Relaxed structures: P4/mmm K2PdCl4(100) on I-42d CuInSe2(101)

4 cells of K2PdCl4(100) on 3 of CuInSe2(101), with [010] along [11-1]; the film is strained by +1.4% and −1.2% in the plane and +0.4% along its normal. The learned potential PET-MAD placed the film on the substrate, for up to three pairs of terminations. DFT then relaxed up to 6 Å on each side of the interface, with the rest of the substrate held and the rest of the film rigid, and the same atoms of each slab alone.

The interface (48 Cl, 30 Cu, 30 In, 24 K, 12 Pd and 60 Se atoms), relaxed in r2SCAN+rVV10:
204
Lattice="-2.893 6.4874 0 -14.4651 -6.4874 0 0 0 60.48" pbc="T T F"
Se -13.08 -0.687 6.813
Se -7.294 -0.687 6.813
Se -4.401 5.8 6.813
Se -15.65 -3.128 7.981
Se -9.864 -3.128 7.981
Se -6.971 3.359 7.981
In -14.028 1.174 8.189
In -8.242 1.174 8.189
In -2.456 1.174 8.189
In -11.549 -1.331 8.755
In -5.763 -1.331 8.755
In -2.87 5.156 8.755
Se -13.145 -5.708 9.716
Se -10.252 0.78 9.716
Se -4.466 0.78 9.716
Cu -14.609 -3.773 10.038
Cu -8.823 -3.773 10.038
Cu -5.93 2.715 10.038
Se -13.173 -1.92 10.751
Se -7.387 -1.92 10.751
Se -4.494 4.567 10.751
Cu -14.447 0.029 11.38
Cu -8.661 0.029 11.38
Cu -2.875 0.029 11.38
Se -13.031 1.921 11.907
Se -7.245 1.921 11.907
Se -1.458 1.921 11.907
In -11.572 -2.544 12.702
In -5.786 -2.544 12.702
In -2.893 3.944 12.702
Se -15.737 -0.599 13.349
Se -9.951 -0.599 13.349
Se -4.165 -0.599 13.349
In -14.465 -5.142 13.997
In -11.572 1.345 13.997
In -5.786 1.345 13.997
Se -13.019 -3.12 14.8
Se -7.233 -3.12 14.8
Se -4.34 3.368 14.8
Cu -14.465 -1.253 15.291
Cu -8.679 -1.253 15.291
Cu -2.893 -1.253 15.291
Se -13.193 0.691 15.939
Se -7.407 0.691 15.939
Se -1.621 0.691 15.939
Cu -11.572 -3.852 16.586
Cu -8.679 2.635 16.586
Cu -2.893 2.635 16.586
Se -15.912 -1.986 17.077
Se -10.126 -1.986 17.077
Se -7.233 4.502 17.077
In -14.465 -6.451 17.881
In -11.572 0.037 17.881
In -5.786 0.037 17.881
Se -12.844 -4.506 18.528
Se -9.951 1.981 18.528
Se -4.165 1.981 18.528
In -14.465 -2.562 19.175
In -8.679 -2.562 19.175
In -5.786 3.926 19.175
Se -13.019 -0.54 19.979
Se -7.233 -0.54 19.979
Se -1.447 -0.54 19.979
Cu -11.572 -5.16 20.47
Cu -8.679 1.327 20.47
Cu -2.893 1.327 20.47
Se -10.3 -3.216 21.117
Se -7.407 3.271 21.117
Se -1.621 3.271 21.117
Cu -11.572 -1.272 21.765
Cu -5.786 -1.272 21.765
Cu -2.893 5.216 21.765
Se -15.912 0.595 22.256
Se -10.126 0.595 22.256
Se -4.34 0.595 22.256
In -14.465 -3.87 23.06
In -8.679 -3.87 23.06
In -5.786 2.617 23.06
Se -12.844 -1.926 23.707
Se -7.058 -1.926 23.707
Se -4.165 4.561 23.707
In -14.465 0.018 24.354
In -8.679 0.018 24.354
In -2.893 0.018 24.354
Se -10.126 -4.447 25.158
Se -7.233 2.041 25.158
Se -1.447 2.041 25.158
Cu -11.572 -2.58 25.649
Cu -5.786 -2.58 25.649
Cu -2.893 3.907 25.649
Se -16.086 -0.636 26.296
Se -10.3 -0.636 26.296
Se -4.514 -0.636 26.296
Cu -14.445 -5.163 26.927
Cu -11.571 1.31 26.943
Cu -5.795 1.299 26.946
Se -10.131 3.173 27.425
Se -4.341 3.158 27.399
Se -12.996 -3.324 27.454
In -14.474 -1.327 28.226
In -5.802 5.147 28.234
In -8.712 -1.334 28.258
Se -12.932 0.699 28.846
Se -7.148 0.697 28.846
Se -1.324 0.673 28.82
In -8.839 2.588 29.631
In -3.002 2.568 29.576
In -11.697 -3.897 29.677
Se -16.045 -1.776 30.275
Se -10.261 -1.766 30.337
Se -4.473 -1.77 30.3
Cu -11.264 0.518 30.442
Cu -5.447 0.627 30.421
Cu -14.199 -5.907 30.511
Cu -5.661 3.37 30.985
Cu -14.594 -3.342 31.092
Cu -8.69 -3.15 31.211
Se -10.001 1.864 31.808
Se -4.122 1.928 31.787
Se -12.877 -4.578 31.868
K -14.307 -0.86 33.341
K -7.194 2.284 33.6
Cl -15.54 -3.257 34.715
Cl -11.804 -1.603 34.792
Cl -16.882 -0.219 34.752
Cl -13.118 1.46 34.792
Cl -5.96 4.645 34.911
Cl -8.372 -0.041 34.959
Cl -4.662 1.563 35.006
Cl -9.677 3.058 35.024
K -12.915 -4.161 36.398
Pd -16.198 -1.744 36.366
Pd -12.506 -0.091 36.416
K -2.047 0.703 36.47
K -9.335 -2.546 36.563
K -5.701 -0.929 36.631
Pd -9.006 1.491 36.593
Pd -5.306 3.144 36.567
Cl -15.509 -3.225 38.015
Cl -16.824 -0.252 38.028
Cl -11.925 -1.61 38.069
Cl -13.235 1.369 38.066
Cl -8.3 -0.018 38.204
Cl -4.65 1.647 38.209
Cl -9.631 3.005 38.231
Cl -5.979 4.671 38.173
K -14.374 -0.924 40.002
K -10.757 0.698 40.002
K -7.141 2.32 40.002
K -3.525 3.942 40.002
Cl -15.505 -3.232 41.882
Cl -11.888 -1.61 41.882
Cl -16.86 -0.236 41.883
Cl -8.272 0.011 41.882
Cl -13.243 1.386 41.883
Cl -4.656 1.633 41.882
Cl -9.627 3.007 41.883
Cl -6.011 4.629 41.883
K -12.928 -4.167 43.518
K -9.312 -2.545 43.518
Pd -16.186 -1.736 43.516
K -5.695 -0.923 43.518
Pd -12.57 -0.114 43.516
K -2.079 0.699 43.518
Pd -8.953 1.508 43.516
Pd -5.337 3.129 43.516
Cl -15.502 -3.23 45.152
Cl -11.886 -1.608 45.152
Cl -16.86 -0.238 45.151
Cl -8.27 0.013 45.152
Cl -13.244 1.383 45.151
Cl -4.653 1.635 45.152
Cl -9.627 3.005 45.151
Cl -6.011 4.627 45.151
K -14.374 -0.924 47.034
K -10.757 0.698 47.034
K -7.141 2.32 47.034
K -3.525 3.942 47.034
Cl -15.504 -3.227 48.895
Cl -11.91 -1.614 48.895
Cl -16.845 -0.222 48.893
Cl -8.271 0.017 48.895
Cl -13.25 1.389 48.895
Cl -4.677 1.629 48.895
Cl -9.612 3.021 48.893
Cl -6.018 4.632 48.895
K -12.929 -4.16 50.538
K -9.318 -2.537 50.474
Pd -16.171 -1.721 50.532
K -5.697 -0.916 50.538
Pd -12.587 -0.116 50.534
K -2.086 0.707 50.474
Pd -8.938 1.523 50.532
Pd -5.355 3.128 50.534
Cl -15.499 -3.24 52.16
Cl -11.9 -1.622 52.162
Cl -16.853 -0.206 52.153
Cl -8.267 0.004 52.16
Cl -13.251 1.409 52.152
Cl -4.668 1.622 52.162
Cl -9.62 3.037 52.153
Cl -6.019 4.653 52.152
K -10.76 0.709 53.664
K -3.527 3.953 53.664

The strained slab of P4/mmm K2PdCl4(100) alone (48 Cl, 24 K and 12 Pd atoms), relaxed in r2SCAN+rVV10:
84
Lattice="-2.893 6.4874 0 -14.4651 -6.4874 0 0 0 33.6" pbc="T T F"
K -14.376 -0.904 6.657
K -7.152 2.34 6.655
Cl -15.521 -3.237 8.152
Cl -11.886 -1.613 8.159
Cl -16.871 -0.202 8.159
Cl -8.295 0.008 8.153
Cl -13.234 1.423 8.163
Cl -4.658 1.632 8.152
Cl -9.643 3.045 8.162
Cl -6.008 4.669 8.159
K -12.941 -4.15 9.845
K -9.322 -2.528 9.783
Pd -16.207 -1.727 9.78
K -5.706 -0.904 9.844
Pd -12.555 -0.093 9.784
K -2.088 0.714 9.773
Pd -8.976 1.519 9.782
Pd -5.324 3.152 9.779
Cl -15.534 -3.231 11.42
Cl -11.895 -1.599 11.424
Cl -16.87 -0.227 11.423
Cl -8.301 0.016 11.42
Cl -13.232 1.404 11.425
Cl -4.66 1.647 11.42
Cl -9.638 3.022 11.426
Cl -5.998 4.651 11.419
K -14.379 -0.916 13.282
K -10.763 0.706 13.282
K -7.147 2.328 13.282
K -3.531 3.949 13.282
Cl -15.51 -3.225 15.162
Cl -11.894 -1.603 15.162
Cl -16.865 -0.229 15.163
Cl -8.278 0.019 15.162
Cl -13.249 1.393 15.163
Cl -4.662 1.641 15.162
Cl -9.633 3.015 15.163
Cl -6.016 4.637 15.163
K -12.934 -4.159 16.798
K -9.318 -2.538 16.798
Pd -16.192 -1.729 16.796
K -5.701 -0.916 16.798
Pd -12.575 -0.107 16.796
K -2.085 0.706 16.798
Pd -8.959 1.515 16.796
Pd -5.343 3.137 16.796
Cl -15.508 -3.223 18.432
Cl -11.892 -1.601 18.432
Cl -16.866 -0.231 18.431
Cl -8.275 0.021 18.432
Cl -13.249 1.391 18.431
Cl -4.659 1.643 18.432
Cl -9.633 3.013 18.431
Cl -6.017 4.635 18.431
K -14.379 -0.916 20.314
K -10.763 0.706 20.314
K -7.147 2.328 20.314
K -3.531 3.949 20.314
Cl -15.51 -3.219 22.175
Cl -11.916 -1.607 22.175
Cl -16.851 -0.215 22.173
Cl -8.277 0.025 22.175
Cl -13.256 1.396 22.175
Cl -4.683 1.637 22.175
Cl -9.618 3.029 22.173
Cl -6.023 4.64 22.175
K -12.935 -4.152 23.818
K -9.324 -2.529 23.754
Pd -16.176 -1.713 23.812
K -5.703 -0.908 23.818
Pd -12.593 -0.108 23.814
K -2.091 0.715 23.754
Pd -8.944 1.53 23.812
Pd -5.36 3.135 23.814
Cl -15.505 -3.232 25.44
Cl -11.906 -1.615 25.442
Cl -16.858 -0.199 25.433
Cl -8.272 0.012 25.44
Cl -13.257 1.417 25.433
Cl -4.673 1.629 25.442
Cl -9.626 3.045 25.433
Cl -6.025 4.66 25.433
K -10.766 0.717 26.945
K -3.533 3.961 26.945

The interface (48 Cl, 30 Cu, 30 In, 24 K, 12 Pd and 60 Se atoms), relaxed in r2SCAN+rVV10:
204
Lattice="-2.893 6.4874 0 -14.4651 -6.4874 0 0 0 60.48" pbc="T T F"
Se -12.857 -4.429 6.797
Se -9.964 2.059 6.797
Se -4.178 2.059 6.797
Cu -14.464 -5.808 7.571
Cu -11.571 0.68 7.571
Cu -5.785 0.68 7.571
Cu -14.17 -3.112 8.165
Cu -8.384 -3.112 8.165
Cu -5.491 3.376 8.165
Se -13.161 -0.758 8.345
Se -7.375 -0.758 8.345
Se -4.482 5.729 8.345
In -11.69 -5.101 8.989
In -8.797 1.387 8.989
In -3.011 1.387 8.989
Se -15.82 -3.203 9.803
Se -10.034 -3.203 9.803
Se -7.141 3.284 9.803
In -11.594 -1.179 10.393
In -5.808 -1.179 10.393
In -2.915 5.309 10.393
Se -13.01 -5.686 11.195
Se -10.117 0.802 11.195
Se -4.331 0.802 11.195
Cu -14.465 -3.834 11.687
Cu -8.679 -3.834 11.687
Cu -5.786 2.654 11.687
Se -13.193 -1.889 12.334
Se -7.407 -1.889 12.334
Se -4.514 4.598 12.334
Cu -14.465 0.055 12.982
Cu -8.679 0.055 12.982
Cu -2.893 0.055 12.982
Se -13.019 1.922 13.473
Se -7.233 1.922 13.473
Se -1.447 1.921 13.473
In -11.572 -2.544 14.276
In -5.786 -2.544 14.276
In -2.893 3.944 14.276
Se -15.737 -0.599 14.924
Se -9.951 -0.599 14.924
Se -4.165 -0.599 14.924
In -14.465 -5.142 15.571
In -11.572 1.345 15.571
In -5.786 1.345 15.571
Se -13.019 -3.12 16.375
Se -7.233 -3.12 16.375
Se -4.34 3.368 16.375
Cu -14.465 -1.253 16.866
Cu -8.679 -1.253 16.866
Cu -2.893 -1.253 16.866
Se -13.193 0.691 17.513
Se -7.407 0.691 17.513
Se -1.621 0.691 17.513
Cu -11.572 -3.852 18.16
Cu -8.679 2.635 18.16
Cu -2.893 2.635 18.16
Se -15.912 -1.986 18.651
Se -10.126 -1.986 18.651
Se -7.233 4.502 18.651
In -14.465 -6.451 19.455
In -11.572 0.037 19.455
In -5.786 0.037 19.455
Se -12.844 -4.506 20.103
Se -9.951 1.981 20.103
Se -4.165 1.981 20.103
In -14.465 -2.562 20.75
In -8.679 -2.562 20.75
In -5.786 3.926 20.75
Se -13.019 -0.54 21.554
Se -7.233 -0.54 21.554
Se -1.447 -0.54 21.554
Cu -11.572 -5.16 22.044
Cu -8.679 1.327 22.044
Cu -2.893 1.327 22.044
Se -10.3 -3.216 22.692
Se -7.407 3.271 22.692
Se -1.621 3.271 22.692
Cu -11.572 -1.272 23.339
Cu -5.786 -1.272 23.339
Cu -2.893 5.216 23.339
Se -15.912 0.595 23.83
Se -10.126 0.595 23.83
Se -4.34 0.595 23.83
In -14.465 -3.87 24.634
In -8.679 -3.87 24.634
In -5.786 2.617 24.634
Se -12.844 -1.926 25.281
Se -7.058 -1.926 25.281
Se -4.165 4.561 25.281
In -14.465 0.018 25.929
In -8.679 0.018 25.929
In -2.893 0.018 25.929
Se -10.141 -4.445 26.737
Se -1.44 2.034 26.738
Se -7.258 2.056 26.721
Cu -2.881 3.919 27.239
Cu -11.615 -2.59 27.265
Cu -5.819 -2.568 27.265
Se -10.33 -0.622 27.831
Se -4.531 -0.609 27.848
Se -16.039 -0.645 27.896
Cu -14.532 -5.264 28.564
Cu -11.733 1.218 28.611
Cu -5.889 1.271 28.551
Se -10.273 3.163 28.934
Se -4.481 3.226 28.908
Se -13.091 -3.346 29.018
In -8.747 -1.206 29.828
In -14.417 -1.214 29.908
In -2.93 -1.157 29.853
In -8.252 2.782 30.444
Se -7.004 0.567 30.547
In -11.091 -3.743 30.601
Se -1.263 0.683 30.567
In -2.594 2.864 30.578
Se -12.706 0.556 30.688
Se -15.954 -1.795 31.883
Se -10.148 -1.814 31.873
Se -7.148 4.514 31.867
K -14.38 -4.477 33.434
K -7.078 -1.078 33.538
Cl -11.762 -5.088 34.727
Cl -13.119 -2.06 34.742
Cl -2.467 2.695 34.836
Cl -8.248 -3.46 34.922
Cl -1.083 -0.332 34.861
Cl -9.597 -0.382 34.957
Cl -5.956 1.239 35.008
Cl -4.612 -1.813 35.077
Pd -12.468 -3.585 36.369
K -15.775 -1.188 36.42
Pd -8.946 -1.947 36.546
K -12.177 0.475 36.477
Pd -1.733 1.214 36.472
Pd -5.297 -0.274 36.648
K -8.569 2.125 36.649
K -4.938 3.718 36.606
Cl -11.872 -5.093 38.029
Cl -13.182 -2.123 38.022
Cl -0.985 -0.223 38.13
Cl -2.332 2.754 38.101
Cl -8.29 -3.462 38.171
Cl -9.618 -0.459 38.19
Cl -4.641 -1.799 38.265
Cl -5.996 1.23 38.269
K -14.349 -4.387 40.026
K -10.733 -2.765 40.026
K -7.116 -1.143 40.026
K -3.5 0.479 40.026
Cl -11.864 -5.074 41.906
Cl -8.248 -3.452 41.906
Cl -13.219 -2.078 41.907
Cl -4.631 -1.83 41.906
Cl -9.602 -0.456 41.907
Cl -1.015 -0.208 41.906
Cl -5.986 1.166 41.907
Cl -2.37 2.788 41.907
Pd -12.545 -3.577 43.54
Pd -8.929 -1.956 43.54
K -15.796 -1.143 43.542
Pd -5.312 -0.334 43.54
K -12.18 0.479 43.542
Pd -1.696 1.288 43.54
K -8.564 2.101 43.542
K -4.948 3.723 43.542
Cl -11.861 -5.072 45.176
Cl -8.245 -3.45 45.176
Cl -13.219 -2.08 45.175
Cl -4.629 -1.828 45.176
Cl -9.603 -0.458 45.175
Cl -1.012 -0.206 45.176
Cl -5.987 1.164 45.175
Cl -2.37 2.786 45.175
K -14.349 -4.387 47.058
K -10.733 -2.765 47.058
K -7.116 -1.143 47.058
K -3.5 0.479 47.058
Cl -11.885 -5.077 48.919
Cl -8.246 -3.446 48.919
Cl -13.226 -2.075 48.918
Cl -4.653 -1.834 48.919
Cl -9.588 -0.442 48.917
Cl -1.014 -0.203 48.919
Cl -5.993 1.169 48.918
Cl -2.355 2.802 48.917
K -12.187 0.488 50.498
K -4.954 3.731 50.498
Pd -12.562 -3.579 50.558
Pd -8.914 -1.941 50.556
K -15.798 -1.135 50.562
Pd -5.33 -0.335 50.558
Pd -1.681 1.303 50.556
K -8.565 2.108 50.562
Cl -11.876 -5.085 52.186
Cl -8.242 -3.459 52.184
Cl -13.227 -2.054 52.176
Cl -4.643 -1.842 52.186
Cl -9.595 -0.426 52.177
Cl -1.009 -0.216 52.184
Cl -5.994 1.189 52.176
Cl -2.363 2.818 52.177
K -10.735 -2.754 53.688
K -3.503 0.49 53.688
